Relaxed structures from a DFT study of the reaction O-Hf(MeCp)2(OMe)* + O3 → O-Hf(MeCp)(OMe)(MeCpO3)* (oxidant's insertion; following O-H* + Hf(MeCp)2Me(OMe) → O-Hf(MeCp)2(OMe)* + CH4; the grafted Hf is bonded to one O of the surface) on α-cristobalite SiO2(101) with 4.9 single silanols per nm²

They can include metastable forms and reference structures, such as a clean host or a free molecule. Learned potentials proposed many of the starting structures, and made any amorphous part.

A slab (C13H32HfO68Si32), relaxed in r2SCAN+rVV10 with the first 40 atoms held:
146
Lattice="12.8567 0 0 -2.0524 12.6918 0 0 0 27.5" pbc="T T F"
H 7.08 2.814 6
H 3.353 5.987 6
H -0.375 9.16 6
H 8.755 12.333 6
H 1.73 0.184 6.474
H 10.859 3.357 6.474
H 7.132 6.53 6.474
H 3.405 9.703 6.474
O 5.86 1.102 7.332
O 2.133 4.275 7.332
O 11.262 7.448 7.332
O 7.535 10.621 7.332
Si 6.589 2.542 7.355
Si 2.862 5.715 7.355
Si -0.866 8.888 7.355
Si 8.264 12.061 7.355
Si 2.254 0.295 7.843
O 9.267 0.518 7.773
Si 11.383 3.467 7.843
O 5.539 3.691 7.773
Si 7.656 6.64 7.843
O 1.812 6.864 7.773
Si 3.929 9.813 7.843
O 10.941 10.037 7.773
O 0 2.816 7.898
O 9.129 5.989 7.898
O 5.402 9.162 7.898
O 1.675 12.335 7.898
Si 5.232 0.017 8.345
O 2.383 1.84 8.29
Si 1.505 3.19 8.345
O 11.512 5.013 8.29
Si 10.634 6.363 8.345
O 7.785 8.186 8.29
Si 6.907 9.536 8.345
O 4.058 11.358 8.29
O 7.806 2.577 8.414
O 4.078 5.75 8.414
O 0.351 8.923 8.414
O 9.481 12.096 8.414
Si 9.108 1.722 8.842
O 10.408 2.678 8.863
Si 5.379 4.89 8.853
O 6.679 5.847 8.864
Si 1.651 8.066 8.86
O 2.954 9.02 8.863
Si 10.774 11.239 8.851
O -0.773 12.187 8.865
O 5.265 0.64 9.833
O 1.534 3.818 9.827
O 10.656 7.013 9.822
O 6.921 10.156 9.831
O 8.928 1.14 10.334
O 5.204 4.289 10.345
O 10.512 10.697 10.348
O 1.468 7.522 10.373
O 9.196 5.347 11.22
Si 4.612 0.398 11.285
O 0.119 2.133 11.272
Si 0.88 3.562 11.273
Si 9.983 6.762 11.261
O 5.475 8.543 11.326
Si 6.267 9.954 11.289
O 1.754 11.685 11.27
O 3.598 1.616 11.612
O -0.151 4.762 11.596
O 8.959 7.954 11.618
O 5.276 11.188 11.59
Si 9.421 1.37 11.853
Si 5.684 4.515 11.876
Si 1.925 7.71 11.921
Si 11.044 10.85 11.868
O -0.341 10.205 11.954
O 10.876 0.722 12.112
O 7.159 3.912 12.145
O 9.566 2.937 12.219
O 5.777 6.084 12.217
O 3.398 7.104 12.164
O -1.672 12.4 12.323
O 5.756 0.405 12.427
Si 12.421 1.101 12.397
O 2.051 3.601 12.391
Si 8.708 4.297 12.357
O 11.143 6.75 12.391
Si 4.95 7.46 12.418
O 2.004 9.264 12.361
O 7.451 9.985 12.394
Si 1.16 10.639 12.362
Si -0.39 5.886 12.738
O 8.346 0.648 12.813
Si 3.374 2.741 12.754
O 4.654 3.722 12.845
O 0.875 6.884 12.841
Si 8.742 9.088 12.759
O 10.044 10.036 12.841
Si 5.061 12.278 12.772
O -0.166 1.891 13.799
O 8.949 4.956 13.833
O 1.239 11.294 13.845
O 5.163 8.019 13.925
H 1.108 12.244 13.942
H 9.875 4.977 14.118
O -0.74 5.132 14.146
O 3.123 1.997 14.188
H -0.388 4.238 14.235
H 6.073 8.223 14.177
O 8.367 8.376 14.178
O 4.961 11.558 14.196
H 8.72 7.494 14.334
H 2.197 2.011 14.457
H 9.559 0.143 14.7
H 12.391 1.513 14.654
H 6.794 2.778 14.833
O 9.261 11.991 15.112
C 8.022 12.537 15.615
H 2.322 10.519 15.691
C 6.695 2.517 15.89
O 7.04 1.173 16.09
H 10.21 2.032 16.132
Hf 5.034 11.967 16.107
O 10.226 12.354 16.116
H 5.66 2.697 16.195
O 11.986 1.076 16.275
H 4.353 8.884 16.285
H 7.489 10.578 16.434
H 3.79 0.482 16.509
C 10.546 1.052 16.485
H 7.354 3.164 16.476
C 2.997 10.625 16.528
C 7.231 11.634 16.565
C 4.07 9.762 16.848
C 4.041 0.123 17.51
C 2.98 11.695 17.466
C 10.18 0.698 17.887
C 7.512 12.196 17.905
C 4.736 10.295 17.975
H 1.059 12.485 17.98
H 4.425 0.967 18.084
C 4.06 11.483 18.359
H 5.602 9.871 18.459
H 7.192 11.712 18.822
H 10.045 2.566 18.933
C 10.53 1.587 19.025
H 11.607 1.773 19.064
H 4.333 12.137 19.176
H 10.225 1.149 19.976

A slab (C13H32HfO68Si32), relaxed in r2SCAN+rVV10 with the first 40 atoms held:
146
Lattice="12.8567 0 0 -2.0524 12.6918 0 0 0 27.5" pbc="T T F"
H 7.08 2.814 6
H 3.353 5.987 6
H -0.375 9.16 6
H 8.755 12.333 6
H 1.73 0.184 6.474
H 10.859 3.357 6.474
H 7.132 6.53 6.474
H 3.405 9.703 6.474
O 5.86 1.102 7.332
O 2.133 4.275 7.332
O 11.262 7.448 7.332
O 7.535 10.621 7.332
Si 6.589 2.542 7.355
Si 2.862 5.715 7.355
Si -0.866 8.888 7.355
Si 8.264 12.061 7.355
Si 2.254 0.295 7.843
O 9.267 0.518 7.773
Si 11.383 3.467 7.843
O 5.539 3.691 7.773
Si 7.656 6.64 7.843
O 1.812 6.864 7.773
Si 3.929 9.813 7.843
O 10.941 10.037 7.773
O 0 2.816 7.898
O 9.129 5.989 7.898
O 5.402 9.162 7.898
O 1.675 12.335 7.898
Si 5.232 0.017 8.345
O 2.383 1.84 8.29
Si 1.505 3.19 8.345
O 11.512 5.013 8.29
Si 10.634 6.363 8.345
O 7.785 8.186 8.29
Si 6.907 9.536 8.345
O 4.058 11.358 8.29
O 7.806 2.577 8.414
O 4.078 5.75 8.414
O 0.351 8.923 8.414
O 9.481 12.096 8.414
Si 9.108 1.721 8.846
Si 5.377 4.891 8.843
Si 10.773 11.235 8.849
O 10.408 2.677 8.864
O 6.679 5.847 8.864
Si 1.652 8.065 8.854
O 2.951 9.026 8.862
O -0.774 12.185 8.867
O 5.252 0.633 9.836
O 1.528 3.823 9.831
O 10.692 7.007 9.82
O 6.9 10.189 9.827
O 8.933 1.141 10.342
O 5.187 4.276 10.323
O 10.511 10.65 10.328
O 1.503 7.478 10.352
O 9.265 5.343 11.24
Si 4.646 0.413 11.311
O 0.196 2.13 11.311
Si 0.92 3.576 11.305
Si 10.061 6.75 11.276
O 5.536 8.531 11.303
Si 6.314 9.949 11.311
O 1.828 11.689 11.381
O 9.031 7.943 11.617
O 3.633 1.621 11.658
O -0.114 4.758 11.673
O 5.309 11.141 11.742
Si 9.491 1.358 11.846
Si 5.751 4.493 11.821
Si 11.105 10.803 11.825
Si 2.013 7.682 11.878
O -0.286 10.132 11.855
O 10.945 0.696 12.037
O 7.212 3.83 12.005
O 3.487 7.062 12.111
O 9.623 2.921 12.227
O 5.895 6.062 12.153
O -1.59 12.358 12.227
Si 8.739 4.27 12.325
O 2.115 9.244 12.268
O 5.841 0.482 12.401
Si 12.485 1.043 12.375
O 2.113 3.621 12.402
O 11.225 6.754 12.394
Si 5.037 7.415 12.37
O 7.525 9.963 12.381
Si 1.186 10.565 12.36
O 8.447 0.634 12.841
Si 3.434 2.776 12.774
O 4.727 3.752 12.832
Si -0.3 5.919 12.799
O 0.979 6.901 12.84
Si 8.815 9.069 12.757
O 10.114 10.029 12.848
Si 5.119 12.337 12.814
O 8.927 4.97 13.779
O 12.585 1.631 13.885
O 5.268 7.954 13.887
O 1.026 11.084 13.876
H 0.595 1.916 14.194
O 3.155 2.149 14.246
H 6.196 7.987 14.161
O 8.441 8.351 14.174
O -0.451 5.306 14.289
H 8.831 7.483 14.336
H 1.659 11.649 14.347
O 4.886 11.828 14.323
H 8.667 4.426 14.55
H 11.602 4.808 14.461
H 3.739 1.455 14.592
H 7.174 2.121 14.71
H 5.162 3.465 15.194
H 3.073 8.69 15.192
C 7.102 2.457 15.748
O 2.264 12.635 15.718
H 2.297 0.368 15.846
O 8.236 3.342 15.898
H 5.558 9.35 15.924
C 5.881 3.397 16.012
H 1.706 9.449 16.02
O 6.475 4.708 16.062
Hf 4.127 12.089 16.085
C 2.669 8.958 16.169
C 1.05 12.671 16.47
O 7.706 4.446 16.719
H 2.484 8.027 16.712
C 5.036 9.878 16.706
C 7.036 1.363 16.822
H 0.779 11.664 16.792
C 3.634 9.814 16.926
H 3.228 0.627 17.341
H 8.023 1.197 17.267
C 5.325 2.94 17.324
H 3.296 3.617 17.308
C 5.598 10.794 17.624
H 6.64 11.074 17.685
C 6.015 1.883 17.777
C 4.183 3.655 17.951
C 3.345 10.696 18.006
H 4.419 4.713 18.093
H 2.364 10.872 18.425
C 4.552 11.296 18.434
H 5.81 1.415 18.735
H 3.926 3.227 18.92
H 4.662 12.013 19.232

A slab (C13H32HfO68Si32), relaxed in r2SCAN+rVV10 with the first 40 atoms held:
146
Lattice="12.8567 0 0 -2.0524 12.6918 0 0 0 27.5" pbc="T T F"
H 7.08 2.814 6
H 3.353 5.987 6
H -0.375 9.16 6
H 8.755 12.333 6
H 1.73 0.184 6.474
H 10.859 3.357 6.474
H 7.132 6.53 6.474
H 3.405 9.703 6.474
O 5.86 1.102 7.332
O 2.133 4.275 7.332
O 11.262 7.448 7.332
O 7.535 10.621 7.332
Si 6.589 2.542 7.355
Si 2.862 5.715 7.355
Si -0.866 8.888 7.355
Si 8.264 12.061 7.355
Si 2.254 0.294 7.843
O 9.266 0.518 7.774
Si 11.383 3.467 7.843
O 5.539 3.691 7.774
Si 7.656 6.64 7.843
O 1.812 6.864 7.774
Si 3.929 9.813 7.843
O 10.942 10.037 7.774
O 0 2.816 7.898
O 9.129 5.989 7.898
O 5.402 9.162 7.898
O 1.675 12.335 7.898
Si 5.232 0.017 8.345
O 2.383 1.84 8.29
Si 1.505 3.19 8.345
O 11.512 5.013 8.29
Si 10.634 6.363 8.345
O 7.785 8.186 8.29
Si 6.907 9.536 8.345
O 4.058 11.358 8.29
O 7.806 2.577 8.414
O 4.078 5.75 8.414
O 0.351 8.923 8.414
O 9.48 12.096 8.414
Si 9.108 1.72 8.846
Si 5.378 4.892 8.843
Si 10.773 11.236 8.849
O 10.408 2.677 8.864
O 6.679 5.848 8.865
Si 1.652 8.065 8.854
O 2.952 9.025 8.863
O -0.774 12.186 8.867
O 5.252 0.633 9.836
O 1.529 3.824 9.832
O 10.691 7.011 9.818
O 6.9 10.188 9.828
O 8.931 1.14 10.341
O 5.19 4.277 10.324
O 10.513 10.651 10.328
O 1.5 7.478 10.351
O 9.271 5.342 11.239
Si 4.651 0.414 11.313
O 0.203 2.128 11.314
Si 0.924 3.576 11.306
Si 10.063 6.752 11.274
O 5.54 8.532 11.311
Si 6.317 9.949 11.314
O 1.837 11.687 11.386
O 9.031 7.941 11.62
O 3.636 1.618 11.662
O -0.113 4.756 11.676
O 5.313 11.142 11.744
Si 9.495 1.357 11.843
Si 5.756 4.494 11.822
Si -1.747 10.802 11.824
Si 2.014 7.678 11.876
O -0.281 10.133 11.854
O 10.949 0.693 12.028
O 7.217 3.832 12.009
O 3.489 7.057 12.102
O 9.629 2.92 12.222
O 5.898 6.063 12.157
O -1.587 12.357 12.229
Si 8.746 4.269 12.324
O 2.119 9.24 12.267
O 5.849 0.486 12.4
Si 12.487 1.041 12.374
O 2.118 3.624 12.4
O 11.229 6.759 12.389
Si 5.036 7.414 12.372
O 7.531 9.967 12.381
Si 1.192 10.562 12.36
O 8.454 0.634 12.842
Si 3.437 2.777 12.775
O 4.732 3.751 12.832
Si -0.3 5.92 12.798
O 0.983 6.896 12.84
Si 8.818 9.071 12.759
O 10.12 10.027 12.848
Si 5.124 12.339 12.815
O 8.941 4.966 13.778
O 12.578 1.626 13.885
O 5.256 7.948 13.893
O 1.031 11.077 13.878
H 0.584 1.917 14.199
O 3.158 2.154 14.25
H 6.183 7.983 14.17
O 8.445 8.357 14.178
O -0.462 5.309 14.287
H 8.842 7.495 14.347
O 4.892 11.831 14.325
H 1.673 11.626 14.355
H 8.678 4.424 14.549
H 11.576 4.834 14.459
H 3.74 1.458 14.591
H 7.165 2.146 14.702
H 5.178 3.525 15.188
H 2.885 8.638 15.442
C 7.099 2.48 15.742
O 2.271 12.624 15.735
H 2.27 0.146 15.767
O 8.246 3.347 15.893
H 5.395 9.271 15.911
C 5.891 3.437 16.009
O 6.506 4.738 16.076
Hf 4.135 12.097 16.087
H 1.612 9.595 16.204
C 2.53 9.037 16.393
C 3.099 0.019 16.463
O 7.736 4.448 16.727
C 4.969 9.854 16.713
C 7.021 1.385 16.813
H 2.274 8.189 17.033
C 3.588 9.873 17.042
H 0.881 11.796 17.036
H 3.141 0.874 17.142
H 8.005 1.222 17.267
C 5.32 2.975 17.313
H 3.307 3.697 17.284
H 6.704 10.995 17.516
C 5.648 10.767 17.55
C 5.995 1.906 17.761
C 4.185 3.701 17.94
H 4.443 4.75 18.108
C 3.428 10.805 18.106
C 4.696 11.354 18.417
H 2.495 11.049 18.594
H 5.773 1.427 18.711
H 3.906 3.258 18.896
H 4.904 12.092 19.175
